Relaxed structures from a DFT study of the reaction Rh(acac)(cod)* → Rh(acac)* + cod* on Rh(111) precovered with 2.5 CH3 per nm²

They can include metastable forms and reference structures, such as a clean host or a free molecule. Learned potentials proposed many of the starting structures, and made any amorphous part.

A slab (C4H12Rh100), relaxed in rev-vdW-DF2 with the first 50 atoms held:
116
Lattice="13.4753 0 0 -6.7377 11.67 0 0 0 25" pbc="T T F"
Rh 0 1.556 6
Rh 2.695 1.556 6
Rh 5.39 1.556 6
Rh 8.085 1.556 6
Rh 10.78 1.556 6
Rh -1.347 3.89 6
Rh 1.348 3.89 6
Rh 4.043 3.89 6
Rh 6.738 3.89 6
Rh 9.433 3.89 6
Rh -2.695 6.224 6
Rh 0 6.224 6
Rh 2.695 6.224 6
Rh 5.39 6.224 6
Rh 8.085 6.224 6
Rh -4.043 8.558 6
Rh -1.347 8.558 6
Rh 1.348 8.558 6
Rh 4.043 8.558 6
Rh 6.738 8.558 6
Rh -5.39 10.892 6
Rh -2.695 10.892 6
Rh 0 10.892 6
Rh 2.695 10.892 6
Rh 5.39 10.892 6
Rh 1.348 0.778 8.2
Rh 4.043 0.778 8.2
Rh 6.738 0.778 8.2
Rh 9.433 0.778 8.2
Rh 12.128 0.778 8.2
Rh 0 3.112 8.2
Rh 2.695 3.112 8.2
Rh 5.39 3.112 8.2
Rh 8.085 3.112 8.2
Rh 10.78 3.112 8.2
Rh -1.347 5.446 8.2
Rh 1.348 5.446 8.2
Rh 4.043 5.446 8.2
Rh 6.738 5.446 8.2
Rh 9.433 5.446 8.2
Rh -2.695 7.78 8.2
Rh 0 7.78 8.2
Rh 2.695 7.78 8.2
Rh 5.39 7.78 8.2
Rh 8.085 7.78 8.2
Rh -4.043 10.114 8.2
Rh -1.347 10.114 8.2
Rh 1.348 10.114 8.2
Rh 4.043 10.114 8.2
Rh 6.738 10.114 8.2
Rh 2.691 0.005 10.373
Rh 8.092 0.005 10.362
Rh 10.789 -0.001 10.372
Rh -1.345 2.332 10.357
Rh 1.354 2.324 10.372
Rh 4.035 2.328 10.372
Rh 6.737 2.334 10.358
Rh 9.436 2.34 10.375
Rh -0.002 4.662 10.363
Rh 2.696 4.664 10.358
Rh 5.394 4.664 10.363
Rh 8.097 4.666 10.373
Rh 10.771 4.666 10.375
Rh -4.043 7.008 10.369
Rh -1.353 6.998 10.36
Rh 1.348 7.002 10.357
Rh 4.047 7.005 10.36
Rh 6.741 7.003 10.361
Rh -5.381 9.336 10.37
Rh -2.705 9.335 10.374
Rh -0.005 9.336 10.36
Rh 2.699 9.339 10.357
Rh 5.396 9.347 10.376
Rh -1.351 11.667 10.358
Rh 6.734 11.663 10.372
Rh 8.081 1.55 12.529
Rh 0.001 1.563 12.521
Rh 5.398 1.554 12.524
Rh 10.784 1.554 12.522
Rh -1.339 3.892 12.525
Rh 1.353 3.897 12.527
Rh 4.047 3.896 12.527
Rh 6.737 3.886 12.527
Rh -2.686 6.225 12.523
Rh 0.01 6.223 12.528
Rh 2.698 6.225 12.528
Rh 5.389 6.218 12.53
Rh 8.081 6.22 12.523
Rh 6.735 8.547 12.52
Rh -1.336 8.556 12.525
Rh 1.349 8.555 12.528
Rh 4.039 8.55 12.528
Rh -5.388 10.89 12.515
Rh -2.682 10.891 12.521
Rh 0.01 10.89 12.529
Rh 2.693 10.885 12.527
Rh 2.7 1.554 12.662
Rh 9.437 3.885 12.663
Rh -4.039 8.553 12.66
Rh 5.392 10.892 12.663
C 2.683 1.468 14.743
C 9.467 3.899 14.746
C -4.063 8.565 14.743
C 5.487 10.897 14.743
H 12.29 0.268 15.095
H 3.562 0.902 15.086
H 1.758 0.972 15.077
H 2.721 2.498 15.126
H 8.551 3.412 15.11
H 10.354 3.35 15.093
H 9.507 4.942 15.093
H 8.54 7.994 15.094
H -3.134 8.103 15.108
H -4.126 9.607 15.092
H 6.372 10.33 15.071
H 4.572 10.423 15.127
